Relaxed point defects in Ba3Ga3TaSi2O14 (P321)

Each is one defect in a periodic cell, named by the atoms that it adds and removes. Nearby atoms may have rearranged, and its site needn't be the most stable one. Unless it was free, the lattice is the bulk crystal's, which may come from another functional.

Ga in place of one O atom (Ba9Ga10O41Si6Ta3, charge -1), loosely relaxed in r2SCAN:
69
Lattice="8.5381 0 -5.1954 -4.269 7.3942 -5.1954 4.269 7.3942 5.1954" pbc="T T T"
Ga 2.062 7.18 -7.876
Ga 5.378 5.399 -7.789
Ga 5.386 9.217 -7.83
O 0.819 8.335 -7.13
O 3.033 6.351 -6.605
O 5.809 6.684 -6.596
O 4.114 8.885 -6.575
Ta 4.361 7.277 -5.383
Ba 2.323 4.081 -5.327
Ba 8.044 7.425 -5.282
Ba 6.647 3.07 -5.184
Ba 2.498 10.461 -5.224
Ba 6.601 11.452 -5.156
Ba -0.557 7.396 -5.061
Ta 8.531 14.681 -5.148
O 4.467 5.503 -4.507
O 5.705 8.304 -4.448
O 2.886 7.961 -4.199
O 0.01 10.005 -4.16
O 4.073 2.23 -4.127
O 8.506 9.817 -4.141
O 8.59 13.01 -4.072
O 7.145 0.727 -4.006
O -2.87 8.083 -4.021
O 7.17 5.137 -3.567
O 5.222 13.274 -3.5
O 9.219 3.464 -3.413
O 9.556 6.041 -3.391
O 2.661 12.564 -3.39
O 4.56 10.757 -3.26
O -1.384 5.089 -3.249
O 0.865 3.652 -3.085
O 0.932 6.268 -3.03
Ga 5.414 5.241 -2.934
Si 8.587 4.854 -2.804
Ga 5.277 9.043 -2.689
Si 4.162 12.264 -2.727
Si 4.32 2.249 -2.552
Ga 2.189 7.572 -2.56
Si -0.008 9.988 -2.563
Si 0.078 4.962 -2.51
Ga 10.633 7.288 -2.54
Si 8.514 9.762 -2.543
Ga 1.27 2.047 -2.259
O 5.263 3.523 -2.19
O 6.976 9.643 -1.994
O 1.133 8.978 -1.939
O -1.439 9.513 -1.909
O 9.152 11.142 -1.892
O 0.312 11.451 -1.913
O 9.337 8.527 -1.827
O 2.963 2.338 -1.614
Ga 5.003 6.923 -1.508
O 8.477 4.844 -1.206
O 4.207 12.489 -1.152
O -0.02 1.544 -1.091
O 1.449 13.94 -1.072
O 11.339 6.527 -1.037
O 3.002 7.058 -0.985
O 0.014 4.884 -0.921
O 4.44 9.672 -0.318
Ba 2.574 4.51 0.04
Ba 7.89 7.276 0.011
Ba 2.171 10.911 -0.041
Ta 4.208 8.071 0.549
O 2.534 8.553 1.379
O 3.886 6.242 1.57
O 5.778 8.155 1.641
Ga 5.286 5.676 2.582

Ga in place of one O atom (Ba9Ga10O41Si6Ta3, charge -3), loosely relaxed in r2SCAN:
69
Lattice="8.5381 0 -5.1954 -4.269 7.3942 -5.1954 4.269 7.3942 5.1954" pbc="T T T"
Ga 5.419 5.6 -7.901
Ga 5.302 9.187 -7.794
Ga 2.208 7.481 -7.676
O 6.998 9.545 -7.035
O 3.788 8.776 -6.79
O 5.599 6.655 -6.451
O 2.747 6.487 -6.261
Ba 6.7 3.142 -5.266
Ba -0.671 7.421 -5.208
Ta 4.199 7.368 -5.21
Ba 2.433 10.648 -5.212
Ta 8.441 14.686 -5.227
Ba 2.285 4.139 -5.136
Ba 7.817 7.382 -5.132
Ba 6.636 11.389 -4.992
O 5.478 8.654 -4.626
O 8.672 9.676 -4.171
O 6.965 0.688 -4.143
O 4.237 2.594 -4.112
O 4.325 5.77 -4.137
O -0.092 9.85 -4.126
O 8.479 13.059 -4.065
O 2.83 8.235 -4.036
O -2.967 7.949 -3.923
O 9.335 3.46 -3.395
O -1.403 5.429 -3.419
O 9.519 6.045 -3.379
O 0.38 3.523 -3.28
O 7.1 4.656 -3.283
O 1.094 6.055 -3.299
O 2.85 12.682 -3.343
O 4.54 10.777 -3.197
O 5.428 13.273 -3.18
Si 8.629 4.796 -2.7
Si -0.002 4.993 -2.685
Ga 5.382 5.438 -2.583
Ga 10.587 7.414 -2.602
Ga 2.086 7.465 -2.564
Si 8.608 9.907 -2.584
Si 4.266 12.272 -2.596
Si 4.112 2.476 -2.518
Ga 5.386 9.188 -2.534
Si -0.075 9.881 -2.526
O 7.066 10.256 -2.181
O 9.466 11.235 -2.116
O 5.023 1.198 -1.981
O 0.474 11.324 -1.962
O 2.603 2.279 -1.926
Ga 6.56 7.231 -1.876
O 0.908 8.735 -1.87
O 4.685 3.838 -1.801
O 9.434 8.711 -1.79
O 11.327 6.494 -1.171
O 1.314 13.959 -1.213
O 8.71 4.732 -1.099
O -0.056 5.015 -1.091
O 2.908 6.868 -1.067
O 0.033 1.581 -1.004
O 4.15 12.381 -1.009
O 4.412 9.409 -0.693
Ta 4.629 7.557 -0.216
Ba 2.477 4.353 -0.094
Ba 2.38 10.647 0.099
Ba 8.385 7.421 0.375
O 4.431 5.836 0.93
O 5.884 8.089 1.262
O 3.245 8.392 1.622
Ga 5.366 5.573 2.464
Ga 5.05 9.153 2.506

Ga in place of one O atom (Ba9Ga10O41Si6Ta3, charge +2, atomic moments summing to 0.7 μB), loosely relaxed in r2SCAN:
69
Lattice="8.5381 0 -5.1954 -4.269 7.3942 -5.1954 4.269 7.3942 5.1954" pbc="T T T"
Ga 5.38 5.483 -7.807
Ga 2.096 7.409 -7.809
Ga 5.424 9.262 -7.753
O 5.688 6.515 -6.316
O 2.847 6.673 -6.315
O 4.418 8.981 -6.254
Ba 2.354 4.173 -5.294
Ba 8.071 7.378 -5.325
Ba 2.466 10.61 -5.278
Ta 8.523 0.044 -5.194
Ta 4.288 7.303 -5.214
Ba -0.617 7.36 -5.224
Ba 6.726 11.601 -5.208
Ba 6.636 3.316 -5.135
O 0.103 9.772 -4.125
O 8.575 9.837 -4.141
O 7.111 0.854 -4.04
O 4.181 2.558 -4.04
O 4.045 5.733 -4.044
O -2.88 8.229 -4.042
O 8.537 13.227 -4.011
O 5.811 7.947 -3.872
O 3.171 8.346 -3.876
O 7.225 5.339 -3.452
O 4.677 10.884 -3.454
O 0.545 3.536 -3.38
O 9.719 6.019 -3.406
O 2.816 12.704 -3.423
O 9.059 3.476 -3.265
O -1.45 5.234 -3.331
O 0.996 6.156 -3.342
O 5.35 13.401 -3.315
Si 0.05 4.956 -2.699
Si 8.652 4.963 -2.717
Ga 2.138 7.459 -2.661
Ga 5.218 9.298 -2.714
Si 4.261 12.313 -2.742
Ga 1.045 1.938 -2.553
Si 4.179 2.443 -2.453
Ga 10.529 7.403 -2.48
Si 0.086 9.853 -2.535
Si 8.476 9.871 -2.547
Ga 6.504 6.776 -2.414
Ga 4.482 5.577 -2.267
O 6.937 9.718 -1.993
O 5.213 1.301 -1.885
O -1.393 9.552 -1.876
O 0.534 11.323 -1.943
O 9.035 11.275 -1.883
O 2.719 2.073 -1.797
O 9.401 8.701 -1.825
O 1.115 8.765 -1.825
O 4.583 3.844 -1.696
O 3.05 6.475 -1.31
O -0.119 1.64 -1.19
O 4.285 8.907 -1.172
O 4.211 12.271 -1.151
O 1.332 14.033 -1.226
O 0.089 4.911 -1.107
O 8.571 5.063 -1.124
O 11.393 6.585 -1.126
Ba 2.375 10.708 -0.011
Ba 2.406 4.06 0.104
Ta 4.143 7.53 0.17
Ba 8.122 7.49 0.237
O 4.402 5.785 0.97
O 2.787 8.231 1.214
O 5.614 8.201 1.192
Ga 5.398 5.541 2.526

Ga in place of one O atom (Ba9Ga10O41Si6Ta3, charge +4, atomic moments summing to 0.7 μB), loosely relaxed in r2SCAN:
69
Lattice="8.5381 0 -5.1954 -4.269 7.3942 -5.1954 4.269 7.3942 5.1954" pbc="T T T"
Ga 5.317 5.311 -7.814
Ga 2.082 7.43 -7.827
Ga 5.374 9.378 -7.803
O 5.623 6.392 -6.342
O 2.75 6.625 -6.32
O 4.367 8.937 -6.326
Ba 8.035 7.366 -5.451
Ba 2.289 3.991 -5.403
Ta 4.241 7.246 -5.37
Ba 2.457 10.71 -5.321
Ba -0.59 7.399 -5.205
Ba 6.669 3.275 -5.133
Ba 6.771 11.556 -5.136
O 7.076 0.792 -4.106
O 4.027 5.753 -4.097
O -2.907 8.354 -4.089
O 8.601 9.622 -4.089
O 0.147 9.836 -4.138
O 4.199 2.625 -4.028
O 5.665 8.1 -3.975
O 8.589 13.209 -4.032
O 3.081 8.353 -3.882
O 0.603 3.517 -3.363
O 9.655 6.126 -3.383
O 4.689 10.933 -3.439
O 2.808 12.731 -3.416
O 0.919 6.144 -3.285
O 5.36 13.389 -3.273
O 8.861 3.604 -3.209
O -1.489 5.077 -3.233
O 7.129 5.687 -3.191
Ga 4.505 9.218 -2.975
Si 0.042 4.884 -2.652
Si 4.233 12.349 -2.706
Si 8.614 5.115 -2.613
Ga 2.071 7.407 -2.643
Si 0.09 9.892 -2.55
Ga 1.134 12.953 -2.614
Ga 1.102 1.941 -2.508
Ga 6.506 7.315 -2.535
Ga 10.684 7.377 -2.46
Si 8.605 9.634 -2.499
Si 4.212 2.493 -2.443
Ga 4.493 5.552 -2.392
O 5.243 1.343 -1.891
O 7.208 8.911 -1.885
O -1.426 9.621 -1.936
O 8.776 11.161 -1.896
O 0.559 11.332 -1.908
O 1.097 8.765 -1.838
O 2.765 2.165 -1.75
O 4.685 3.909 -1.708
O 9.74 8.751 -1.717
O 3.209 6.51 -1.384
O -0.141 1.587 -1.239
O 11.564 6.439 -1.209
O 4.352 8.932 -1.191
O 1.43 14.088 -1.217
O 0.115 4.868 -1.055
O 4.17 12.269 -1.12
O 8.616 5.177 -1.025
Ta 0.027 0.027 -0.013
Ba 2.36 10.669 0.012
Ba 2.415 4.103 0.183
Ta 4.231 7.562 0.204
Ba 8.236 7.507 0.315
O 4.454 5.815 0.971
O 2.843 8.218 1.195
O 5.69 8.259 1.178

Ga in place of one O atom (Ba9Ga10O41Si6Ta3, charge +6, atomic moments summing to 0.9 μB), loosely relaxed in r2SCAN:
69
Lattice="8.5381 0 -5.1954 -4.269 7.3942 -5.1954 4.269 7.3942 5.1954" pbc="T T T"
Ta 4.438 7.53 -10.176
Ga 5.445 5.368 -7.775
Ga 2.124 7.381 -7.829
Ga 5.469 9.552 -7.65
O 5.772 6.535 -6.396
O 2.874 6.628 -6.329
O 4.367 8.983 -6.331
Ba 8.161 7.408 -5.51
Ba 2.347 4.026 -5.35
Ta 4.358 7.262 -5.358
Ba 2.409 10.711 -5.27
Ba -0.536 7.326 -5.202
Ba 6.579 3.385 -5.02
Ba 6.903 11.487 -4.99
O 7.018 0.728 -4.222
O 4.378 5.699 -4.134
O -2.901 8.63 -4.096
O 0.105 9.812 -4.14
O 4.13 2.536 -4.024
O 5.801 8.12 -3.971
O 8.725 9.724 -4.031
O 3.181 8.267 -3.893
O 8.579 13.36 -3.891
O 4.678 10.894 -3.442
O 0.55 3.427 -3.343
O -1.441 5.127 -3.342
O 0.997 6.043 -3.332
O 2.835 12.767 -3.333
O 5.419 13.344 -3.298
O 9.171 3.863 -3.052
O 8.157 6.361 -3.053
Ga 4.585 9.172 -2.959
Si 0.048 4.845 -2.679
Ga 2.115 7.352 -2.677
Si 4.281 12.317 -2.726
Ga 1.073 1.842 -2.571
Ga 6.801 7.501 -2.556
Ga 1.126 12.904 -2.628
Si 0.141 9.876 -2.54
Si 4.155 2.404 -2.429
Ga 4.523 5.522 -2.351
Si 8.675 9.758 -2.435
Si 9.139 5.307 -2.266
O 10.648 5.975 -2.132
O 5.21 1.248 -1.936
O 1.176 8.747 -1.917
O 7.229 9.174 -1.863
O -1.333 9.574 -1.852
O 0.615 11.293 -1.882
O 4.654 3.816 -1.754
O 8.909 11.271 -1.828
O 2.703 2.043 -1.728
O 9.755 8.81 -1.657
O 3.127 6.391 -1.426
O 5.788 6.53 -1.373
O 4.326 8.915 -1.201
O 0.049 4.811 -1.076
O 4.264 12.284 -1.125
O 1.204 13.972 -1.115
O 8.667 5.012 -0.752
Ba 2.483 10.579 -0.027
Ba 2.46 4.104 0.106
Ta 4.346 7.409 0.05
Ba 8.148 7.482 0.297
O 4.434 5.713 1.001
O 2.8 8.026 0.973
O 5.67 8.145 1.184
Ga 2.47 7.771 2.753
O 3.913 8.606 3.71

Ga in place of one O atom (Ba9Ga10O41Si6Ta3, charge -2, atomic moments summing to 0.7 μB), loosely relaxed in r2SCAN:
69
Lattice="8.5381 0 -5.1954 -4.269 7.3942 -5.1954 4.269 7.3942 5.1954" pbc="T T T"
Ga 5.418 5.568 -7.877
Ga 5.255 9.247 -7.815
Ga 2.231 7.481 -7.653
O 6.95 9.652 -7.082
O 3.817 8.789 -6.733
O 5.608 6.638 -6.426
O 2.776 6.487 -6.241
Ba 6.706 3.214 -5.166
Ba -0.661 7.4 -5.194
Ta 4.219 7.357 -5.185
Ba 7.867 7.377 -5.179
Ba 2.431 10.65 -5.158
Ba 2.307 4.135 -5.15
Ba 6.659 11.428 -4.998
O 5.53 8.597 -4.532
O 8.681 9.702 -4.174
O 6.986 0.722 -4.111
O 4.247 2.599 -4.086
O 4.305 5.787 -4.059
O -0.097 9.85 -4.145
O 8.502 13.109 -4.053
O -2.968 8.058 -3.977
O 2.866 8.239 -3.995
O 9.099 3.482 -3.44
O -1.416 5.396 -3.421
O 9.542 6.062 -3.383
O 0.381 3.493 -3.323
O 7.046 5.032 -3.299
O 1.089 6.028 -3.324
O 2.881 12.708 -3.338
O 4.576 10.792 -3.231
O 5.469 13.275 -3.164
Si 8.579 4.88 -2.703
Si -0.002 4.958 -2.709
Ga 2.059 7.439 -2.573
Si 8.631 9.896 -2.582
Si 4.294 12.275 -2.598
Si 4.11 2.451 -2.496
Ga 5.375 9.185 -2.548
Si -0.089 9.884 -2.547
Ga 5.204 5.476 -2.433
O 7.077 10.15 -2.148
O 5.028 1.18 -1.968
O 9.429 11.232 -2.049
O 0.534 11.293 -1.971
O 2.595 2.247 -1.922
O 0.829 8.678 -1.899
O 4.683 3.805 -1.76
Ga 6.614 7.214 -1.82
O 9.475 8.683 -1.837
O 11.327 6.501 -1.162
O 1.307 13.995 -1.232
O -0.052 1.587 -1.089
O 8.691 4.751 -1.112
O -0.049 4.985 -1.113
O 2.861 6.817 -1.067
O 4.172 12.356 -1.011
O 4.383 9.327 -0.832
Ta 4.601 7.463 -0.213
Ba 2.428 4.294 -0.056
Ta 12.714 7.334 -0.036
Ba 2.411 10.611 0.064
Ba 8.479 7.432 0.4
O 4.447 5.771 0.937
O 5.899 8.091 1.191
O 3.301 8.289 1.482
Ga 5.394 5.554 2.478
Ga 5.091 9.138 2.478
Ga 2.114 7.405 2.567

Ga in place of one Ba atom (Ba8Ga10O42Si6Ta3, charge +1), loosely relaxed in r2SCAN:
69
Lattice="8.5381 0 -5.1954 -4.269 7.3942 -5.1954 4.269 7.3942 5.1954" pbc="T T T"
Ga 5.467 9.122 -7.888
Ga 2.174 7.47 -7.689
Ga 5.021 5.565 -7.643
O 3.224 6.376 -6.623
O 4.249 8.897 -6.512
O 5.81 6.624 -6.356
Ba 6.728 3.176 -5.192
Ba 2.497 4.189 -5.191
Ta 4.385 7.428 -5.192
Ba 8.055 7.369 -5.195
Ba 2.362 10.526 -5.218
Ba 6.669 11.499 -5.115
Ga -1.315 6.506 -4.859
O 2.82 8.042 -4.206
O 4.367 2.432 -4.11
O 4.391 5.783 -4.093
O -2.561 7.904 -4.099
O 5.61 8.429 -4.051
O 0.022 10.033 -4.072
O 8.487 13.134 -4.081
O 8.529 9.782 -4.023
O 7.37 0.826 -3.95
O -1.672 5.206 -3.459
O 0.54 6.332 -3.477
O 9.123 3.379 -3.39
O 0.46 3.593 -3.41
O 7.117 5.104 -3.328
O 9.574 5.96 -3.341
O 2.806 12.476 -3.195
O 5.15 13.703 -3.205
Si -0.148 4.983 -2.771
Ga 1.107 1.944 -2.674
Si 8.607 4.793 -2.692
Ga 1.949 7.406 -2.726
O 5.078 11.174 -2.741
Ga 5.418 5.453 -2.62
Ga 10.641 7.306 -2.629
Si 4.323 2.445 -2.506
Ga 5.415 9.341 -2.46
Si -0.015 9.896 -2.499
Ga 1.086 12.845 -2.533
Si 8.577 9.773 -2.429
Si 4.262 12.566 -2.444
O 2.785 2.256 -1.974
O 4.778 3.9 -1.851
O 1.034 8.781 -1.878
O 5.372 1.398 -1.804
O 9.595 8.63 -1.809
O -1.474 9.52 -1.834
O 9.05 11.223 -1.801
O 7.119 9.449 -1.73
O 0.418 11.305 -1.733
O 11.572 6.506 -1.253
O 2.82 6.567 -1.321
O 0.086 1.547 -1.192
O -0.07 4.949 -1.189
O 5.639 6.623 -1.237
O 4.171 8.984 -1.194
O 8.596 4.811 -1.092
O 1.574 13.885 -1.025
O 4.082 12.836 -0.823
Ba 2.468 4.146 -0.066
Ta 4.21 7.341 -0.073
Ba 7.911 7.358 0.03
Ba 2.319 10.471 0.001
Ta -0.016 14.752 -0.025
O 2.789 8.115 1.088
O 5.578 8.253 1.072
O 4.332 5.816 1.186

Ga in place of one Ba atom (Ba8Ga10O42Si6Ta3, charge -1), loosely relaxed in r2SCAN:
69
Lattice="8.5381 0 -5.1954 -4.269 7.3942 -5.1954 4.269 7.3942 5.1954" pbc="T T T"
Ta 4.294 7.368 -10.354
Ga 5.358 5.487 -7.766
Ga 5.392 9.258 -7.782
Ga 2.044 7.373 -7.745
O 2.955 6.551 -6.387
O 5.712 6.584 -6.35
O 4.3 8.989 -6.344
Ba 6.707 3.156 -5.179
Ba 2.395 4.208 -5.157
Ga -0.867 7.222 -5.206
Ta 4.296 7.374 -5.189
Ba 7.99 7.378 -5.214
Ba 2.405 10.521 -5.205
Ba 6.7 11.579 -5.18
O 4.295 2.444 -4.108
O 8.533 9.83 -4.069
O 0.031 10.015 -4.074
O 7.162 0.758 -3.994
O 4.279 5.757 -4.033
O -2.847 8.147 -4.005
O 5.713 8.142 -4
O 2.95 8.188 -3.994
O 8.53 13.141 -4.007
O 0.437 3.46 -3.361
O 7.068 5.185 -3.354
O 4.774 10.869 -3.379
O 9.064 3.48 -3.34
O -1.509 5.168 -3.333
O 1.019 6 -3.339
O 9.534 6.061 -3.345
O 2.764 12.551 -3.337
O 5.234 13.448 -3.331
Si -0.016 4.903 -2.702
Si 8.551 4.908 -2.695
Si 4.257 12.284 -2.688
Ga 1.083 1.882 -2.598
Ga 5.379 5.498 -2.601
Ga 2.045 7.366 -2.638
Ga 10.643 7.368 -2.582
Ga 5.359 9.267 -2.601
Ga 1.089 12.889 -2.564
Si 4.276 2.459 -2.506
Si 8.537 9.834 -2.474
Si 0.012 9.884 -2.497
O 5.257 1.326 -1.855
O 2.755 2.312 -1.918
O 4.818 3.882 -1.861
O 0.984 8.706 -1.874
O 9.504 8.662 -1.828
O -1.472 9.596 -1.837
O 7.042 9.588 -1.828
O 0.508 11.289 -1.773
O 9.068 11.25 -1.824
O 0.007 1.569 -1.15
O 11.462 6.549 -1.174
O 2.865 6.601 -1.168
O 5.658 6.583 -1.159
O -0.01 4.896 -1.103
O 8.543 4.921 -1.102
O 4.282 8.999 -1.148
O 4.278 12.208 -1.103
O 1.447 13.959 -1.113
Ba 2.447 4.175 -0.014
Ta 4.252 7.387 -0.001
Ba 7.933 7.374 0.039
Ba 2.43 10.593 0.019
O 4.247 5.804 1.209
O 2.874 8.205 1.184
O 5.662 8.162 1.187

Ga in place of one Ta atom (Ba9Ga10O42Si6Ta2, charge -4), loosely relaxed in r2SCAN:
69
Lattice="8.5381 0 -5.1954 -4.269 7.3942 -5.1954 4.269 7.3942 5.1954" pbc="T T T"
Ga 5.383 5.581 -7.92
Ga 2.152 7.357 -7.887
Ga 5.315 9.29 -7.869
O 0.911 8.55 -7.042
O 5.836 6.835 -6.667
O 2.955 6.535 -6.462
O 4.259 9.028 -6.397
Ta 4.395 7.336 -5.336
Ba 8.137 7.409 -5.343
Ga 8.53 0.109 -5.192
Ba 2.449 4.183 -5.215
Ba 2.437 10.482 -5.166
Ba 6.738 11.695 -5.214
Ba 6.647 3.234 -5.107
Ba -0.63 7.414 -5.085
O 4.679 5.567 -4.594
O 4.179 2.355 -4.074
O 5.742 8.148 -4.065
O -2.823 8.304 -4.11
O 8.571 9.853 -4.105
O 0.022 9.973 -4.087
O 8.491 13.254 -4.056
O 7.183 0.945 -3.967
O 3.04 7.948 -4.044
O -1.458 5.077 -3.414
O 4.74 10.871 -3.369
O 5.204 13.458 -3.388
O 0.611 3.441 -3.344
O 9.011 3.618 -3.307
O 0.984 6.029 -3.314
O 2.725 12.539 -3.317
O 6.938 5.248 -3.195
O 9.401 6.225 -3.215
Si 0.019 4.835 -2.722
Ga 5.018 5.513 -2.661
Ga 2.699 6.644 -2.654
Ga 5.341 9.232 -2.652
Si 4.239 12.307 -2.719
Si 8.443 5.009 -2.622
Ga 1.032 1.762 -2.482
Si 4.245 2.358 -2.474
Ga 10.664 7.478 -2.466
Si 0.009 9.931 -2.475
Si 8.544 9.908 -2.511
O 4.889 3.746 -1.889
O 0.987 8.824 -1.85
O -1.532 9.734 -1.908
O 7.023 9.667 -1.902
O 9.063 11.343 -1.911
O 2.766 2.188 -1.788
O 9.454 8.761 -1.78
O 0.474 11.377 -1.798
O 4.308 8.95 -1.175
O 1.442 14.214 -1.237
O -0.126 1.717 -1.121
O -0.035 4.869 -1.124
O 5.512 6.508 -1.065
O 11.426 6.592 -1.12
O 4.294 12.303 -1.122
O 8.497 4.929 -1.019
O 2.572 6.742 -0.738
Ba 2.422 10.503 -0.101
Ba 7.868 7.363 -0.035
Ba 2.363 4.136 0.063
Ta 4.214 7.377 0.101
O 5.68 8.138 1.232
O 4.164 5.786 1.267
O 2.977 8.37 1.378
Ga 5.308 5.619 2.693

Ga in place of one Ta atom (Ba9Ga10O42Si6Ta2, charge -2), loosely relaxed in r2SCAN:
69
Lattice="8.5381 0 -5.1954 -4.269 7.3942 -5.1954 4.269 7.3942 5.1954" pbc="T T T"
Ga 5.34 5.566 -7.862
Ga 2.159 7.377 -7.864
Ga 5.316 9.231 -7.866
O 2.87 6.593 -6.348
O 5.666 6.576 -6.349
O 4.283 9.004 -6.35
Ba 6.732 3.141 -5.209
Ba 2.427 4.194 -5.181
Ba -0.645 7.388 -5.207
Ta 4.274 7.391 -5.219
Ba 7.961 7.392 -5.177
Ba 2.427 10.587 -5.181
Ba 6.728 11.646 -5.204
O 4.253 2.462 -4.092
O 8.551 9.84 -4.091
O 0.016 9.873 -4.09
O 7.205 0.889 -4.006
O 4.226 5.791 -4.005
O -2.83 8.12 -4.021
O 2.909 8.23 -4.007
O 5.682 8.152 -4.005
O 8.441 13.188 -4.007
O 7.055 5.205 -3.365
O 0.986 6.077 -3.365
O 4.773 10.895 -3.363
O 0.567 3.489 -3.312
O 9.078 3.536 -3.335
O -1.473 5.158 -3.333
O 9.507 6.136 -3.308
O 2.746 12.557 -3.313
O 5.213 13.481 -3.336
Si 0.025 4.91 -2.694
Si 8.546 4.956 -2.694
Si 4.247 12.312 -2.694
Ga 5.364 5.504 -2.61
Ga 2.094 7.389 -2.61
Ga 5.357 9.279 -2.61
Ga 1.078 1.795 -2.519
Si 4.283 2.442 -2.495
Ga 10.72 7.429 -2.512
Si -0.018 9.855 -2.493
Si 8.549 9.875 -2.494
Ga 1.024 12.953 -2.516
O 5.246 1.275 -1.867
O 4.81 3.873 -1.853
O 0.957 8.683 -1.851
O -1.511 9.605 -1.867
O 7.046 9.618 -1.854
O 9.076 11.294 -1.865
O 2.791 2.203 -1.833
O 9.505 8.707 -1.831
O 0.519 11.266 -1.83
O -0.161 1.575 -1.241
O 11.507 6.47 -1.218
O 2.899 6.56 -1.194
O 5.677 6.613 -1.193
O 4.238 8.993 -1.194
O 1.447 14.122 -1.225
O 8.496 4.937 -1.097
O 0.039 4.958 -1.096
O 4.282 12.28 -1.097
Ba 2.426 4.189 0.014
Ta 4.273 7.39 0.007
Ba 7.963 7.391 0.011
Ba 2.426 10.59 0.012
O 4.287 5.774 1.143
O 2.862 8.181 1.138
O 5.664 8.213 1.14
Ga 4.27 7.393 5.191

Ga in place of one Ta atom (Ba9Ga10O42Si6Ta2, charge -1, atomic moments summing to 0.8 μB), loosely relaxed in r2SCAN:
69
Lattice="8.5381 0 -5.1954 -4.269 7.3942 -5.1954 4.269 7.3942 5.1954" pbc="T T T"
Ga 5.351 5.565 -7.829
Ga 2.144 7.352 -7.812
Ga 5.317 9.255 -7.824
O 5.676 6.605 -6.35
O 2.889 6.562 -6.339
O 4.253 9 -6.35
Ba 6.742 3.155 -5.214
Ba 2.429 4.185 -5.166
Ba -0.646 7.391 -5.201
Ta 4.276 7.391 -5.195
Ba 7.969 7.396 -5.172
Ba 2.421 10.589 -5.177
Ba 6.732 11.642 -5.197
O 4.284 2.444 -4.096
O -0.003 9.857 -4.095
O 8.552 9.865 -4.092
O 7.22 0.834 -3.99
O 4.241 5.784 -4.008
O -2.881 8.146 -4.016
O 2.899 8.222 -4.01
O 5.682 8.167 -4.009
O 8.459 13.223 -4
O 7.06 5.201 -3.359
O 0.973 6.079 -3.361
O 4.781 10.902 -3.359
O 0.541 3.491 -3.315
O 9.068 3.525 -3.345
O -1.486 5.178 -3.348
O 9.52 6.12 -3.308
O 2.759 12.575 -3.321
O 5.231 13.481 -3.35
Si 0.007 4.917 -2.697
Si 8.549 4.946 -2.692
Si 4.258 12.321 -2.696
Ga 5.368 5.491 -2.605
Ga 2.081 7.39 -2.608
Ga 10.7 7.433 -2.552
Ga 5.368 9.289 -2.606
Ga 1.038 12.928 -2.562
Ga 1.077 1.815 -2.55
Si 4.286 2.433 -2.498
Si -0.022 9.854 -2.498
Si 8.556 9.883 -2.495
O 5.253 1.268 -1.862
O 4.804 3.863 -1.853
O 0.957 8.691 -1.85
O -1.513 9.602 -1.859
O 7.058 9.616 -1.851
O 9.078 11.303 -1.859
O 2.79 2.183 -1.849
O 9.521 8.716 -1.838
O 0.508 11.272 -1.842
O -0.131 1.558 -1.228
O 11.511 6.515 -1.216
O 2.892 6.564 -1.193
O 5.674 6.603 -1.189
O 4.25 8.996 -1.191
O 1.403 14.087 -1.222
O 8.522 4.925 -1.095
O 0.011 4.951 -1.099
O 4.282 12.308 -1.099
Ba 2.421 4.182 -0.002
Ta 4.271 7.389 -0.007
Ba 7.958 7.388 -0.004
Ba 2.426 10.59 0.001
O 4.266 5.774 1.141
O 2.872 8.198 1.136
O 5.666 8.196 1.145
Ga 4.28 7.395 5.185

Ga in place of one Si atom (Ba9Ga10O42Si5Ta3, charge -1), relaxed in r2SCAN:
69
Lattice="8.5381 0 -5.1954 -4.269 7.3942 -5.1954 4.269 7.3942 5.1954" pbc="T T T"
Ga 5.346 5.511 -7.81
Ga 2.074 7.42 -7.778
Ga 5.349 9.237 -7.828
O 7.029 9.536 -7.026
O 4.215 8.983 -6.398
O 2.819 6.587 -6.34
O 5.592 6.553 -6.327
Ba 6.741 3.177 -5.191
Ba 2.436 4.188 -5.214
Ba -0.575 7.41 -5.216
Ta 4.221 7.415 -5.189
Ba 7.919 7.358 -5.188
Ba 2.415 10.633 -5.217
Ba 6.66 11.561 -5.218
Ta 8.54 14.737 -5.189
O 4.288 2.51 -4.091
O 8.565 9.818 -4.09
O -0.048 9.853 -4.089
O 7.148 0.772 -4.038
O 5.63 8.211 -4.039
O 2.841 8.285 -4.031
O 8.477 13.107 -4.03
O 4.074 5.877 -3.932
O -2.858 7.982 -3.933
O 9.077 3.347 -3.515
O 6.899 5.25 -3.516
O 9.638 6.182 -3.514
O 0.535 3.509 -3.352
O -1.498 5.176 -3.352
O 0.963 6.101 -3.353
O 4.838 10.92 -3.3
O 2.764 12.532 -3.301
O 5.196 13.522 -3.3
Si 0 4.929 -2.714
Ga 8.538 4.927 -2.702
Si 4.266 12.324 -2.665
Ga 1.092 1.876 -2.615
Ga 5.327 5.536 -2.631
Ga 2.099 7.4 -2.615
Ga 5.386 9.281 -2.582
Ga 1.072 12.875 -2.581
Si 4.266 2.504 -2.496
Si -0.032 9.834 -2.495
Si 8.573 9.842 -2.496
O 2.781 2.209 -1.853
O 0.966 8.695 -1.853
O 9.061 11.276 -1.854
O 5.258 1.361 -1.846
O 4.747 3.932 -1.831
O 9.568 8.71 -1.831
O 7.085 9.558 -1.847
O 0.463 11.265 -1.845
O 5.671 6.643 -1.199
O 11.455 6.552 -1.203
O 0.064 1.566 -1.133
O 0 4.929 -1.123
O 2.879 6.664 -1.133
O 4.295 9.051 -1.142
O 4.266 12.323 -1.069
O 1.42 13.937 -1.142
O 8.537 4.929 -0.913
Ba 2.414 4.25 0.005
Ta 4.308 7.423 0.007
Ba 7.998 7.382 -0.021
Ba 2.407 10.584 -0.019
O 4.291 5.806 1.16
O 5.752 8.184 1.164
O 3.05 8.322 1.262
Ga 2.129 7.406 2.562
